Relaxed structures: P63/mmc Os(0001) on P63/mmc Ta2GaC(0001)

4 cells of Os(0001) on 3 of Ta2GaC(0001), with [2-1-10] along [1-100]; the film is strained by −1.7% and −1.7% in the plane and +0.9% along its normal. The learned potential PET-MAD placed the film on the substrate, for up to three pairs of terminations. DFT then relaxed up to 6 Å on each side of the interface, with the rest of the substrate held and the rest of the film rigid, and the same atoms of each slab alone.

The interface (C6Ga6Os24Ta12), relaxed in r2SCAN+rVV10:
48
Lattice="0 5.3634 0 -4.6449 -2.6817 0 0 0 38.4" pbc="T T F"
Ga -4.643 -0.894 6.902
Ga -3.094 1.788 6.902
Ga -1.546 4.469 6.902
Ta -3.095 -1.783 9.028
Ta -4.644 0.899 9.028
Ta -1.547 0.899 9.028
C -4.643 -2.678 10.264
C -3.095 0.003 10.264
C -1.546 2.685 10.264
Ta -1.548 -0.89 11.521
Ta -3.097 1.792 11.521
Ta 0 1.792 11.521
Ga -3.097 -1.788 13.674
Ga -1.548 0.894 13.674
Ga 0 3.576 13.674
Ta -4.642 -0.878 15.839
Ta -1.558 -0.898 15.838
Ta -3.079 1.78 15.834
C -4.643 -2.679 17.01
C -3.097 0.001 17.122
C -1.548 2.686 17.106
Ta -1.492 0.874 18.331
Ta -3.149 3.54 18.327
Ta -0.009 3.645 18.328
Os -2.24 -1.279 20.69
Os -4.619 -0.109 20.685
Os -2.434 1.376 20.689
Os -0.001 5.359 20.695
Os -3.095 -0.001 22.841
Os -0.797 1.328 22.851
Os -3.094 2.708 22.855
Os -0.747 4.005 22.854
Os -2.334 1.333 25.005
Os -0.001 2.661 25.002
Os -2.316 4.018 25.004
Os -0.005 5.355 24.99
Os -3.088 0.01 27.202
Os -0.765 1.351 27.202
Os -3.088 2.692 27.202
Os -0.765 4.033 27.202
Os -4.634 -2.674 29.398
Os -2.312 -1.333 29.398
Os -4.634 0.008 29.398
Os -2.312 1.349 29.398
Os -3.086 0.009 31.505
Os -0.763 1.349 31.505
Os -3.086 2.69 31.505
Os -0.763 4.031 31.505

The strained slab of P63/mmc Os(0001) alone (Os24), relaxed in r2SCAN+rVV10:
24
Lattice="0 5.3634 0 -4.6449 -2.6817 0 0 0 24" pbc="T T F"
Os -2.335 1.326 6.618
Os -0.013 2.667 6.618
Os -2.335 4.008 6.618
Os -0.013 5.349 6.618
Os -3.107 -0.011 8.713
Os -0.785 1.33 8.713
Os -3.107 2.671 8.713
Os -0.785 4.011 8.713
Os -2.336 1.325 10.875
Os -0.013 2.665 10.875
Os -2.336 4.006 10.875
Os -0.013 5.347 10.875
Os -3.099 0.002 13.086
Os -0.777 1.342 13.086
Os -3.099 2.683 13.086
Os -0.777 4.024 13.086
Os -2.324 -1.341 15.282
Os -0.001 -0.001 15.282
Os -2.324 1.34 15.282
Os -0.001 2.681 15.282
Os -3.098 0 17.389
Os -0.775 1.341 17.389
Os -3.098 2.682 17.389
Os -0.775 4.023 17.389
